Relaxed structures from a DFT study of these cases:
- bis(cyclopentadienyl)ruthenium adsorbed on a full inhibitor layer of trimethoxy(propyl)silane (bound by Si(nPr)(OMe)3 + H* → SiC5H13O2* + CH4O; 2.8 per nm²) on amorphous SiO2 with 4.1 OH per nm²
- the reaction O-[C5H13O2Si]* + RuCp2 → O-Ru(C5H5)* + [C5H13O2Si]C5H5 (RuCp2 = bis(cyclopentadienyl)ruthenium) at a full inhibitor layer of trimethoxy(propyl)silane (bound by Si(nPr)(OMe)3 + H* → SiC5H13O2* + CH4O; 2.8 per nm²) on amorphous SiO2 with 4.1 OH per nm²
- the reaction O-H* + RuCp2 → O-Ru(C5H5)* + CpH (RuCp2 = bis(cyclopentadienyl)ruthenium) at a full inhibitor layer of trimethoxy(propyl)silane (bound by Si(nPr)(OMe)3 + H* → SiC5H13O2* + CH4O; 2.8 per nm²) on amorphous SiO2 with 4.1 OH per nm²
- bis(cyclopentadienyl)ruthenium adsorbed on a full inhibitor layer of trimethoxy(propyl)silane (bound by Si(nPr)(OMe)3 + H* → SiC5H13O2* + CH4O; 2.8 per nm²), less one molecule per cell, on amorphous SiO2 with 4.1 OH per nm²
- the reaction O-H* + RuCp2 → O-Ru(C5H5)* + CpH (RuCp2 = bis(cyclopentadienyl)ruthenium) at a full inhibitor layer of trimethoxy(propyl)silane (bound by Si(nPr)(OMe)3 + H* → SiC5H13O2* + CH4O; 2.8 per nm²), less one molecule per cell, on amorphous SiO2 with 4.1 OH per nm²
- the reaction O-[C5H13O2Si]* + RuCp2 → O-Ru(C5H5)* + [C5H13O2Si]C5H5 (RuCp2 = bis(cyclopentadienyl)ruthenium) at a full inhibitor layer of trimethoxy(propyl)silane (bound by Si(nPr)(OMe)3 + H* → SiC5H13O2* + CH4O; 2.8 per nm²), less one molecule per cell, on amorphous SiO2 with 4.1 OH per nm²

They can include metastable forms and reference structures, such as a clean host or a free molecule. Learned potentials proposed many of the starting structures, and made any amorphous part.

A slab (C25H58O66RuSi32), relaxed in r2SCAN+rVV10 with the first 34 atoms held:
182
Lattice="12.0481 0 0 -0.1842 12.0409 0 0 0 30" pbc="T T F"
H 6.495 8.504 6
H 1.397 2.37 6.221
H 5.891 4.253 6.189
H 11.44 11.547 6.236
O 0.269 11.591 6.618
O 0.771 2.226 6.933
O 8.161 3.645 7.092
H 10.633 4.226 7.212
Si 6.606 3.958 7.436
Si 6.571 8.685 7.449
Si 0.771 0.764 7.654
O 7.192 10.182 7.744
H 2.94 4.14 7.884
Si 9.444 3.98 8.027
O 5.941 2.668 8.148
O 7.549 7.546 8.092
O 5.076 8.57 8.086
O 2.237 0.405 8.21
O 6.488 5.182 8.481
O 9.145 0.083 8.704
O 11.695 0.874 8.784
O 9.067 5.368 8.81
O 3.884 10.753 8.875
O 9.703 2.679 8.951
Si 7.654 6.183 8.968
Si 7.948 10.878 9.001
Si 3.326 0.06 9.346
Si 10.2 1.178 9.301
Si 4.285 9.267 9.312
O 8.806 9.659 9.647
O 2.968 8.441 9.835
O 6.863 11.426 10.101
O 5.329 9.28 10.562
O 2.308 11.819 10.685
Si 3.02 4.304 9.329
O 3.026 5.897 9.483
O 4.474 1.161 9.663
Si 5.365 2.513 9.662
O 4.382 3.74 9.993
O 1.797 3.606 10.135
O 7.302 6.467 10.516
Si 2.845 7.029 10.591
O 6.559 2.629 10.767
O 10.347 1.087 10.901
Si 9.196 9.475 11.218
O 1.402 6.787 11.299
O 10.667 10.036 11.494
O 11.745 3.27 11.556
O 4.119 7.054 11.609
Si 1.317 3.327 11.657
O 9.016 7.959 11.724
Si 7.11 11.474 11.721
O 9.066 3.159 11.839
Si 10.491 2.328 11.927
Si 4.972 8.416 11.925
O 7.965 0.855 12.025
Si 7.601 2.418 11.987
Si 7.663 7.092 11.958
Si 1.985 0.308 12.117
O 8.165 10.338 12.103
O 1.981 1.939 12.196
O 0.292 11.861 12.312
O 6.407 7.975 12.522
O 1.742 4.576 12.63
Si 1.19 6.111 12.77
Si 11.414 10.64 12.793
O 5.907 11.312 12.798
O 4.004 9.296 12.873
O 7.958 5.949 13.037
O 0.271 9.395 13.291
O 2.706 11.637 13.251
O 10.76 1.824 13.422
O 11.75 6.057 13.414
O 7.05 2.777 13.462
H 9.331 3.869 13.569
O 1.946 7.198 13.729
Si 3.331 10.313 13.944
O 10.387 11.282 13.884
Si 1.132 8.5 14.33
Si 5.914 11.336 14.449
Si 10.278 0.728 14.516
O 9.311 4.219 14.469
Si 8.589 5.67 14.504
O 8.724 1.058 14.808
H 0.902 2.933 14.791
Si 7.353 1.942 14.854
Si 11.296 6.5 14.942
O 9.71 6.796 14.855
H 4.487 7.576 14.904
O 2.278 9.494 14.869
O 4.471 10.811 14.95
O 6.207 0.804 14.975
H 2.344 1.933 15.135
O 6.999 10.335 15.102
O 0.064 7.863 15.36
H 9.678 9.336 15.356
C 1.685 2.718 15.524
H 2.271 3.626 15.677
O 7.459 5.614 15.657
O 11.083 0.91 15.883
H 7.028 6.481 15.871
C 4.823 7.565 15.942
H 7.235 3.852 16.045
O 11.691 5.362 16.011
O 6.212 7.891 16.014
O 7.205 2.884 16.136
H 4.687 6.559 16.344
Si 6.871 9.356 16.425
C 9.574 9.524 16.422
H 4.219 8.267 16.521
H 9.603 10.602 16.597
O 0.957 11.681 16.603
O 1.111 2.343 16.77
H 9.761 3.183 16.837
O 8.359 8.964 16.914
H 10.396 9.044 16.948
Si 0.253 0.969 16.967
H 4.758 2.396 17.042
H 2.994 11.871 16.984
H 2.279 10.269 17.268
H 4.829 10.247 17.415
C 2.115 11.343 17.362
H 8.966 4.572 17.605
Si 11.633 5.449 17.657
H 9.205 0.367 17.808
C 9.631 3.719 17.777
H 1.718 6.483 17.765
C 5.853 10.101 17.775
H 6.581 5.501 17.946
O 10.714 6.779 17.916
H 6.217 11.11 18.004
C 4.768 2.142 18.091
H 1.897 4.781 18.165
O 10.897 4.142 18.289
H 6.886 1.505 18.393
C 1.28 5.667 18.355
H 1.996 11.589 18.422
H 9.162 3.058 18.506
H 10.965 10.895 18.603
C 11.747 0.941 18.73
H 2.673 2.555 18.747
H 8.837 7.083 18.703
C 9.363 0.041 18.841
C 5.903 1.658 18.81
H 4.074 6.059 18.794
H 5.666 8.188 18.791
H 11.285 1.9 18.981
C 3.671 2.232 19.001
C 6.204 5.379 18.95
C 9.874 7.02 19.036
C 5.841 9.239 19.046
H 8.566 11.194 19.012
C 10.652 11.806 19.124
H 0.624 0.914 19.319
C 4.88 5.673 19.4
H 8.992 0.837 19.492
H 10.149 7.975 19.492
H 6.832 9.264 19.511
H 3.781 9.59 19.612
Ru 5.277 3.549 19.68
C 1.304 6.028 19.849
H 9.965 6.229 19.787
C 4.781 9.688 20.043
H 7.983 4.584 20.053
C 6.949 4.891 20.067
H 2.268 6.479 20.101
H 0.557 6.803 20.053
C 5.507 1.444 20.167
H 10.769 11.594 20.191
C 4.126 1.799 20.285
H 4.917 10.738 20.314
H 0.106 4.347 20.53
H 1.849 4.076 20.6
C 1.064 4.822 20.75
C 4.808 5.367 20.795
H 6.139 1.081 20.964
H 4.811 9.087 20.955
H 3.533 1.75 21.186
C 6.087 4.883 21.205
H 3.942 5.481 21.428
H 1.069 5.107 21.804
H 6.356 4.568 22.202

A slab (C25H58O66RuSi32), relaxed in r2SCAN+rVV10 with the first 34 atoms held:
182
Lattice="12.0481 0 0 -0.1842 12.0409 0 0 0 30" pbc="T T F"
H 6.495 8.504 6
H 1.397 2.37 6.221
H 5.891 4.253 6.189
H 11.44 11.547 6.236
O 0.269 11.591 6.618
O 0.771 2.226 6.933
O 8.161 3.645 7.092
H 10.633 4.226 7.212
Si 6.606 3.958 7.436
Si 6.571 8.685 7.449
Si 0.771 0.764 7.654
O 7.192 10.182 7.744
H 2.94 4.14 7.884
Si 9.444 3.98 8.027
O 5.941 2.668 8.148
O 7.549 7.546 8.092
O 5.076 8.57 8.086
O 2.237 0.405 8.21
O 6.488 5.182 8.481
O 9.145 0.083 8.704
O 11.695 0.874 8.784
O 9.067 5.368 8.81
O 3.884 10.753 8.875
O 9.703 2.679 8.951
Si 7.654 6.183 8.968
Si 7.948 10.878 9.001
Si 3.326 0.06 9.346
Si 10.2 1.178 9.301
Si 4.285 9.267 9.312
O 8.806 9.659 9.647
O 2.968 8.441 9.835
O 6.863 11.426 10.101
O 5.329 9.28 10.562
O 2.308 11.819 10.685
Si 3.022 4.305 9.33
O 3.029 5.898 9.486
O 4.474 1.161 9.662
Si 5.366 2.511 9.662
O 4.384 3.74 9.993
O 1.798 3.608 10.132
O 7.298 6.466 10.517
Si 2.845 7.031 10.593
O 6.558 2.622 10.77
O 10.344 1.086 10.9
Si 9.199 9.468 11.216
O 1.401 6.79 11.3
O 11.741 3.274 11.544
O 10.673 10.02 11.489
O 4.117 7.059 11.614
Si 1.312 3.329 11.653
O 9.011 7.952 11.723
Si 7.114 11.467 11.722
O 9.064 3.158 11.834
Si 10.49 2.331 11.921
Si 4.966 8.423 11.927
O 7.965 0.849 12.033
Si 7.602 2.412 11.99
Si 7.653 7.094 11.959
Si 1.98 0.31 12.114
O 8.174 10.336 12.101
O 1.976 1.941 12.191
O 0.285 11.865 12.297
O 6.402 7.984 12.523
O 1.732 4.576 12.63
Si 1.184 6.112 12.769
Si 11.417 10.639 12.783
O 5.918 11.293 12.803
O 3.997 9.306 12.869
O 7.928 5.955 13.049
O 0.29 9.405 13.283
O 2.693 11.638 13.253
O 10.768 1.829 13.415
O 11.74 6.064 13.407
O 7.061 2.77 13.468
H 9.317 3.89 13.557
O 1.941 7.192 13.736
Si 3.328 10.32 13.946
O 10.386 11.281 13.87
Si 1.134 8.502 14.328
Si 10.304 0.729 14.511
O 9.292 4.23 14.462
Si 8.573 5.682 14.51
Si 5.924 11.319 14.454
O 8.76 1.076 14.84
H 0.906 2.867 14.777
O 9.696 6.814 14.843
H 4.91 7.563 14.84
Si 7.371 1.938 14.861
Si 11.281 6.512 14.931
O 2.287 9.486 14.872
O 4.468 10.824 14.948
O 6.242 0.785 14.975
H 2.411 1.952 15.083
O 6.994 10.307 15.118
O 0.046 7.877 15.344
H 9.569 9.353 15.39
C 1.718 2.696 15.49
H 2.254 3.636 15.63
O 7.472 5.622 15.693
O 11.162 0.891 15.848
C 4.995 7.642 15.925
O 11.665 5.369 16
H 7.141 6.485 16.039
O 7.188 2.88 16.138
H 7.228 3.849 16.068
O 6.342 7.956 16.291
H 4.296 8.397 16.287
H 4.739 6.679 16.37
C 9.629 9.586 16.452
Si 6.922 9.489 16.554
H 9.847 10.648 16.573
O 0.996 11.618 16.625
O 1.201 2.287 16.75
H 10.427 8.996 16.896
Si 0.315 0.934 16.955
H 9.969 2.719 17.002
H 2.281 6.795 16.985
H 9.194 4.299 17.06
O 8.413 9.259 17.122
H 2.531 10.349 17.069
H 4.817 10.335 17.429
C 2.044 11.221 17.504
Si 11.591 5.431 17.645
H 2.789 12.015 17.629
H 9.268 0.386 17.739
H 4.676 3.23 17.724
C 9.717 3.553 17.656
H 6.11 11.45 17.744
C 5.855 10.382 17.776
O 10.644 6.75 17.878
C 1.919 6.919 18.012
H 1.221 7.763 17.975
O 10.902 4.091 18.245
H 6.947 1.955 18.328
H 1.809 4.755 18.251
H 9.049 3.214 18.448
C 1.19 5.639 18.441
H 8.274 5.478 18.494
H 1.65 10.947 18.488
H 5.91 6.688 18.629
H 3.647 8.117 18.594
C 11.814 0.937 18.719
C 4.978 2.925 18.715
H 10.948 10.911 18.659
C 9.396 0.142 18.798
C 3.078 7.25 18.939
H 11.407 1.919 18.974
C 6.186 2.237 19.038
H 3.759 6.399 19.021
H 8.554 11.344 19.028
C 10.469 7.396 19.133
H 9.575 8.016 19.07
C 10.662 11.858 19.133
C 5.931 9.878 19.223
H 0.699 0.862 19.292
H 5.797 8.793 19.254
H 9.059 1.01 19.371
C 7.682 5.58 19.387
H 11.332 8.031 19.359
H 1.018 5.655 19.526
C 6.423 6.237 19.463
H 6.933 10.057 19.622
H 3.879 10.302 19.77
C 4.244 3.121 19.925
H 10.336 6.673 19.944
H 2.713 7.475 19.945
H 3.285 3.608 20.014
Ru 6.167 4.155 20.087
C 4.889 10.543 20.112
H 4.992 11.63 20.091
H 10.741 11.686 20.211
C 6.203 2.011 20.448
C 8.024 5.123 20.695
C 5.981 6.199 20.822
H 6.983 1.509 21.001
C 5.001 2.556 20.997
H 8.921 4.583 20.962
H 4.976 10.211 21.15
H 5.066 6.622 21.208
C 6.974 5.511 21.585
H 4.716 2.543 22.038
H 6.936 5.317 22.646

A slab (C25H58O66RuSi32), relaxed in r2SCAN+rVV10 with the first 34 atoms held:
182
Lattice="12.0481 0 0 -0.1842 12.0409 0 0 0 30" pbc="T T F"
H 6.495 8.504 6
H 1.397 2.37 6.221
H 5.891 4.253 6.189
H 11.44 11.547 6.236
O 0.269 11.591 6.618
O 0.771 2.226 6.933
O 8.161 3.645 7.092
H 10.633 4.226 7.212
Si 6.606 3.958 7.436
Si 6.571 8.685 7.449
Si 0.771 0.764 7.654
O 7.192 10.182 7.744
H 2.94 4.14 7.884
Si 9.444 3.98 8.027
O 5.941 2.668 8.148
O 7.549 7.546 8.092
O 5.076 8.57 8.086
O 2.237 0.405 8.21
O 6.488 5.182 8.481
O 9.145 0.083 8.704
O 11.695 0.874 8.784
O 9.067 5.368 8.81
O 3.884 10.753 8.875
O 9.703 2.679 8.951
Si 7.654 6.183 8.968
Si 7.948 10.878 9.001
Si 3.326 0.06 9.346
Si 10.2 1.178 9.301
Si 4.285 9.267 9.312
O 8.806 9.659 9.647
O 2.968 8.441 9.835
O 6.863 11.426 10.101
O 5.329 9.28 10.562
O 2.308 11.819 10.685
Si 3.023 4.304 9.33
O 3.032 5.898 9.481
O 4.474 1.161 9.663
Si 5.366 2.512 9.662
O 4.385 3.741 9.993
O 1.803 3.607 10.139
O 7.304 6.466 10.517
Si 2.848 7.028 10.59
O 6.561 2.625 10.765
O 10.349 1.088 10.901
Si 9.196 9.474 11.217
O 1.405 6.781 11.296
O 10.668 10.034 11.488
O 11.747 3.274 11.551
O 4.121 7.055 11.61
Si 1.318 3.328 11.66
O 9.019 7.958 11.723
Si 7.11 11.474 11.72
O 9.066 3.161 11.835
Si 10.493 2.333 11.922
Si 4.975 8.415 11.927
O 7.968 0.854 12.026
Si 7.603 2.417 11.986
Si 7.666 7.091 11.958
Si 1.987 0.307 12.118
O 8.164 10.336 12.102
O 1.979 1.938 12.202
O 0.295 11.856 12.315
O 6.41 7.974 12.521
O 1.743 4.574 12.636
Si 1.194 6.112 12.769
Si 11.41 10.639 12.79
O 5.905 11.316 12.796
O 4.01 9.295 12.879
O 7.965 5.95 13.038
O 0.257 9.392 13.302
O 2.71 11.636 13.251
O 10.763 1.831 13.418
O 11.755 6.057 13.413
O 7.049 2.777 13.459
H 9.333 3.865 13.578
O 1.947 7.205 13.724
Si 3.334 10.313 13.947
O 10.374 11.287 13.868
Si 1.13 8.501 14.334
Si 5.915 11.336 14.447
Si 10.279 0.732 14.506
O 9.302 4.214 14.478
Si 8.591 5.67 14.508
O 8.729 1.07 14.812
Si 7.353 1.946 14.853
Si 11.305 6.49 14.944
O 9.72 6.786 14.86
H 4.423 7.547 14.939
O 2.275 9.501 14.869
O 6.213 0.803 14.974
H 1.19 2.801 14.962
O 4.472 10.814 14.955
O 7.004 10.333 15.088
H 9.798 9.319 15.343
H 2.443 1.59 15.354
O 0.074 7.851 15.368
C 1.882 2.451 15.734
O 7.454 5.618 15.655
O 11.105 0.902 15.859
H 7.002 6.478 15.851
H 2.585 3.255 15.96
H 7.225 3.855 16.041
O 11.705 5.344 16.005
C 4.778 7.61 15.968
O 6.179 7.89 15.983
O 7.194 2.887 16.135
Si 6.9 9.323 16.389
C 9.586 9.523 16.39
H 4.614 6.647 16.457
H 4.212 8.381 16.495
H 9.495 10.604 16.528
O 0.801 11.488 16.737
H 9.764 3.145 16.817
O 8.392 8.854 16.788
O 1.175 2.13 16.927
Si 0.178 0.842 17.037
H 10.404 9.143 16.999
H 4.962 2.148 17.142
H 2.849 11.627 17.083
H 2.085 10.068 17.463
H 4.992 10.408 17.492
C 1.957 11.15 17.5
H 8.95 4.529 17.575
Si 11.633 5.423 17.65
C 9.623 3.684 17.754
H 1.72 6.448 17.835
C 5.994 10.093 17.804
H 6.508 5.435 17.889
O 10.734 6.764 17.915
H 9.436 0.472 18.059
H 1.889 4.722 18.135
H 6.507 11.021 18.086
C 4.956 1.953 18.202
O 10.882 4.12 18.271
C 1.275 5.599 18.371
H 9.157 3.024 18.486
H 1.862 11.459 18.546
H 7.097 1.448 18.597
H 8.819 7.008 18.63
C 11.449 0.906 18.716
H 5.469 8.196 18.723
H 10.097 11.124 18.704
H 2.825 2.292 18.781
H 3.995 5.888 18.782
C 10.12 0.154 18.856
C 6.161 5.326 18.905
C 6.094 1.574 18.977
H 11.315 1.965 18.959
C 9.845 6.984 19
C 5.9 9.158 19.019
C 3.831 2.036 19.077
C 4.834 5.567 19.379
H 6.908 8.927 19.379
H 0.12 0.524 19.452
H 10.071 7.951 19.455
Ru 5.353 3.475 19.723
H 9.937 6.205 19.762
H 4.05 9.96 19.812
C 1.282 5.865 19.887
H 8.005 4.66 19.988
C 6.958 4.916 20.018
H 0.491 6.58 20.142
C 5.07 9.751 20.149
C 9.453 0.375 20.209
H 2.218 6.354 20.169
C 5.673 1.419 20.335
H 8.334 11.855 20.288
H 9.224 1.433 20.366
C 4.273 1.705 20.396
H 0.193 4.068 20.439
H 1.95 3.91 20.517
H 5.493 10.698 20.491
C 1.115 4.59 20.704
C 4.813 5.305 20.785
H 10.107 0.056 21.024
H 5.012 9.07 21
H 6.301 1.139 21.167
C 6.125 4.903 21.178
H 3.658 1.676 21.283
H 3.956 5.393 21.435
H 1.089 4.805 21.775
H 6.433 4.635 22.177

A slab (C15H48O66Si32), relaxed in r2SCAN+rVV10 with the first 34 atoms held:
161
Lattice="12.0481 0 0 -0.1842 12.0409 0 0 0 30" pbc="T T F"
H 6.495 8.504 6
H 1.397 2.37 6.221
H 5.891 4.253 6.189
H 11.44 11.547 6.235
O 0.269 11.591 6.618
O 0.771 2.226 6.933
O 8.161 3.645 7.092
H 10.633 4.226 7.212
Si 6.606 3.958 7.436
Si 6.571 8.685 7.449
Si 0.771 0.764 7.654
O 7.192 10.182 7.744
H 2.94 4.14 7.884
Si 9.444 3.98 8.027
O 5.941 2.668 8.148
O 7.549 7.546 8.092
O 5.076 8.57 8.086
O 2.237 0.405 8.21
O 6.488 5.182 8.481
O 9.145 0.083 8.704
O 11.695 0.874 8.784
O 9.067 5.368 8.81
O 3.884 10.753 8.875
O 9.703 2.679 8.951
Si 7.654 6.183 8.968
Si 7.948 10.878 9.001
Si 3.326 0.06 9.346
Si 10.2 1.178 9.301
Si 4.285 9.267 9.312
O 8.806 9.659 9.647
O 2.968 8.441 9.835
O 6.863 11.426 10.101
O 5.329 9.28 10.562
O 2.308 11.819 10.685
Si 3.022 4.304 9.33
O 3.033 5.898 9.474
O 4.474 1.161 9.663
Si 5.367 2.511 9.664
O 4.384 3.74 9.993
O 1.8 3.614 10.144
O 7.312 6.462 10.52
Si 2.85 7.026 10.585
O 6.556 2.622 10.777
O 10.342 1.086 10.902
Si 9.195 9.478 11.217
O 1.405 6.782 11.288
O 11.741 3.264 11.549
O 10.664 10.048 11.488
O 4.125 7.048 11.602
Si 1.311 3.328 11.663
O 9.025 7.96 11.723
Si 7.106 11.473 11.719
O 9.06 3.157 11.845
Si 10.486 2.326 11.93
Si 4.978 8.408 11.922
O 7.964 0.85 12.036
Si 7.597 2.413 12.001
Si 7.674 7.091 11.961
Si 1.985 0.309 12.115
O 8.158 10.333 12.102
O 1.983 1.94 12.198
O 0.292 11.868 12.318
O 6.413 7.971 12.518
O 1.716 4.577 12.643
Si 1.174 6.118 12.76
Si 11.409 10.648 12.79
O 5.893 11.315 12.785
O 4.013 9.279 12.879
O 7.972 5.962 13.053
O 2.712 11.62 13.234
O 0.264 9.4 13.285
O 10.761 1.827 13.425
O 11.721 6.092 13.379
O 7.052 2.77 13.479
H 9.315 3.873 13.582
O 1.929 7.2 13.725
Si 3.337 10.302 13.938
O 10.377 11.286 13.878
Si 1.122 8.507 14.326
Si 5.914 11.328 14.436
Si 10.284 0.731 14.522
O 9.297 4.222 14.484
Si 8.579 5.674 14.528
O 8.737 1.07 14.833
Si 7.356 1.94 14.877
H 1.206 2.505 14.947
Si 11.299 6.5 14.924
O 9.708 6.788 14.907
O 2.276 9.495 14.861
O 4.469 10.812 14.947
O 6.225 0.785 14.979
H 2.367 1.15 15.039
H 4.425 7.508 15.037
O 6.999 10.303 15.053
O 0.052 7.868 15.353
H 9.767 9.425 15.401
C 1.967 2.019 15.566
H 2.784 2.722 15.733
O 7.441 5.613 15.673
O 11.117 0.909 15.874
H 7.001 6.463 15.912
O 11.715 5.345 15.956
H 7.232 3.842 16.071
C 4.767 7.625 16.067
O 6.166 7.911 16.085
O 7.196 2.875 16.164
Si 6.885 9.363 16.404
H 4.189 8.418 16.546
C 9.581 9.553 16.465
H 4.603 6.688 16.602
H 9.542 10.62 16.694
O 0.44 11.084 16.695
O 1.429 1.649 16.829
H 9.892 3.108 16.829
O 8.372 8.903 16.843
Si 0.198 0.597 17.013
H 10.399 9.101 17.023
H 2.302 5.682 17.105
H 2.317 10.495 17.359
H 2.032 4.002 17.537
H 9.26 4.64 17.457
H 1.025 9.272 17.453
H 4.947 10.449 17.451
Si -0.015 5.277 17.575
C 1.259 10.33 17.583
C 9.832 3.743 17.713
C 5.983 10.258 17.749
H 9.118 0.377 17.838
C 1.796 5.03 17.829
H 6.437 11.253 17.845
H 9.567 7.088 18.041
O 11.141 4.06 18.188
O 11.607 6.697 18.265
H 9.301 3.212 18.502
H 1.073 10.597 18.628
C 11.697 0.783 18.769
C 10.324 6.968 18.821
C 9.224 0.174 18.907
H 11.369 1.814 18.93
H 10.68 10.821 18.883
H 5.54 8.555 19.008
C 6.021 9.536 19.101
C 2.314 5.303 19.247
H 8.335 11.426 19.177
H 3.405 5.219 19.255
C 10.466 11.821 19.274
H 0.573 0.693 19.353
H 8.925 1.083 19.434
H 10.39 7.903 19.381
H 7.06 9.332 19.379
H 10.019 6.169 19.503
H 2.076 6.334 19.527
H 1.934 3.308 20
H 4.288 10.514 19.96
C 5.339 10.337 20.202
C 1.728 4.345 20.277
H 0.642 4.451 20.344
H 5.815 11.313 20.321
H 10.535 11.737 20.363
H 5.383 9.822 21.163
H 2.146 4.522 21.269

A slab (C15H48O66Si32), relaxed in r2SCAN+rVV10 with the first 34 atoms held:
161
Lattice="12.0481 0 0 -0.1842 12.0409 0 0 0 30" pbc="T T F"
H 6.495 8.504 6
H 1.397 2.37 6.221
H 5.891 4.253 6.189
H 11.44 11.547 6.235
O 0.269 11.591 6.618
O 0.771 2.226 6.933
O 8.161 3.645 7.092
H 10.633 4.226 7.212
Si 6.606 3.958 7.436
Si 6.571 8.685 7.449
Si 0.771 0.764 7.654
O 7.192 10.182 7.744
H 2.94 4.14 7.884
Si 9.444 3.98 8.027
O 5.941 2.668 8.148
O 7.549 7.546 8.092
O 5.076 8.57 8.086
O 2.237 0.405 8.21
O 6.488 5.182 8.481
O 9.145 0.083 8.704
O 11.695 0.874 8.784
O 9.067 5.368 8.81
O 3.884 10.753 8.875
O 9.703 2.679 8.951
Si 7.654 6.183 8.968
Si 7.948 10.878 9.001
Si 3.326 0.06 9.346
Si 10.2 1.178 9.301
Si 4.285 9.267 9.312
O 8.806 9.659 9.647
O 2.968 8.441 9.835
O 6.863 11.426 10.101
O 5.329 9.28 10.562
O 2.308 11.819 10.685
Si 3.02 4.303 9.329
O 3.027 5.896 9.481
O 4.474 1.161 9.663
Si 5.364 2.512 9.661
O 4.382 3.74 9.993
O 1.797 3.605 10.133
O 7.31 6.459 10.522
Si 2.844 7.028 10.589
O 6.558 2.625 10.766
O 10.343 1.088 10.901
Si 9.199 9.475 11.217
O 1.399 6.782 11.294
O 10.671 10.03 11.497
O 11.742 3.272 11.55
O 4.118 7.054 11.608
Si 1.314 3.325 11.655
O 9.018 7.959 11.725
Si 7.111 11.473 11.72
O 9.06 3.163 11.836
Si 10.486 2.333 11.923
Si 4.969 8.416 11.921
O 7.96 0.856 12.034
Si 7.596 2.419 11.99
Si 7.666 7.092 11.963
Si 1.983 0.305 12.118
O 8.169 10.339 12.101
O 1.976 1.936 12.194
O 0.291 11.856 12.32
O 6.406 7.977 12.517
O 1.741 4.572 12.629
Si 1.191 6.108 12.766
Si 11.406 10.642 12.801
O 5.908 11.302 12.794
O 4.003 9.302 12.864
O 7.959 5.969 13.065
O 0.256 9.398 13.318
O 2.706 11.635 13.252
O 10.754 1.833 13.419
O 11.754 6.049 13.42
O 7.045 2.787 13.462
H 9.31 3.871 13.572
O 1.947 7.197 13.721
Si 3.337 10.313 13.944
O 10.365 11.292 13.874
Si 1.136 8.495 14.335
Si 5.918 11.336 14.443
Si 10.268 0.74 14.513
O 9.284 4.212 14.477
Si 8.592 5.676 14.529
H 5.092 7.882 14.73
O 8.723 1.089 14.825
H 0.935 2.812 14.812
Si 7.337 1.956 14.86
O 9.732 6.778 14.891
O 2.291 9.483 14.866
O 6.204 0.806 14.96
Si 11.32 6.479 14.956
O 4.476 10.811 14.952
H 2.387 1.814 15.113
O 7.011 10.346 15.1
O 0.083 7.843 15.371
H 9.56 9.248 15.389
C 1.737 2.593 15.523
H 2.325 3.5 15.669
O 7.481 5.635 15.702
C 5.129 7.72 15.807
O 11.101 0.909 15.864
O 11.724 5.326 16.007
H 4.919 6.671 16.012
O 7.146 2.892 16.143
H 7.226 3.857 16.066
H 7.191 6.504 16.064
O 6.439 8.017 16.306
H 4.37 8.337 16.292
C 9.694 9.526 16.434
H 10.084 10.542 16.484
Si 6.972 9.569 16.559
O 0.899 11.551 16.617
O 1.197 2.206 16.782
H 9.663 3.253 16.784
H 2.418 6.401 16.882
H 10.403 8.843 16.895
Si 0.256 0.886 16.963
O 8.464 9.45 17.156
H 2.298 10.162 17.155
H 2.828 11.843 17.354
C 1.98 11.158 17.458
H 5.797 11.498 17.46
Si 11.698 5.334 17.654
C 9.589 3.683 17.782
H 8.905 4.537 17.75
H 4.887 10.044 17.764
C 5.901 10.459 17.792
C 2.283 6.411 17.97
O 10.898 6.735 17.959
H 1.777 4.3 18.12
H 1.821 7.378 18.203
O 10.878 4.068 18.256
C 1.343 5.272 18.38
H 4.139 5.372 18.39
H 4.302 7.129 18.393
H 9.658 11.818 18.377
H 9.182 2.935 18.463
H 1.675 11.127 18.509
C 11.676 0.876 18.698
C 3.638 6.306 18.659
H 11.016 10.804 18.795
H 11.206 1.842 18.9
C 10.539 11.763 19.027
H 9.732 7.973 19.083
C 10.408 7.129 19.231
H 7.126 8.37 19.235
C 6.441 10.432 19.23
H 7.441 10.872 19.243
H 0.499 0.841 19.366
H 1.233 5.261 19.472
H 3.52 6.312 19.746
H 9.86 6.315 19.715
C 6.494 9.033 19.83
H 11.227 7.442 19.887
H 5.497 8.588 19.877
H 5.813 11.072 19.858
C 10.091 11.768 20.483
H 9.742 0.65 20.723
H 9.427 10.929 20.701
H 6.896 9.054 20.845
H 10.95 11.7 21.155
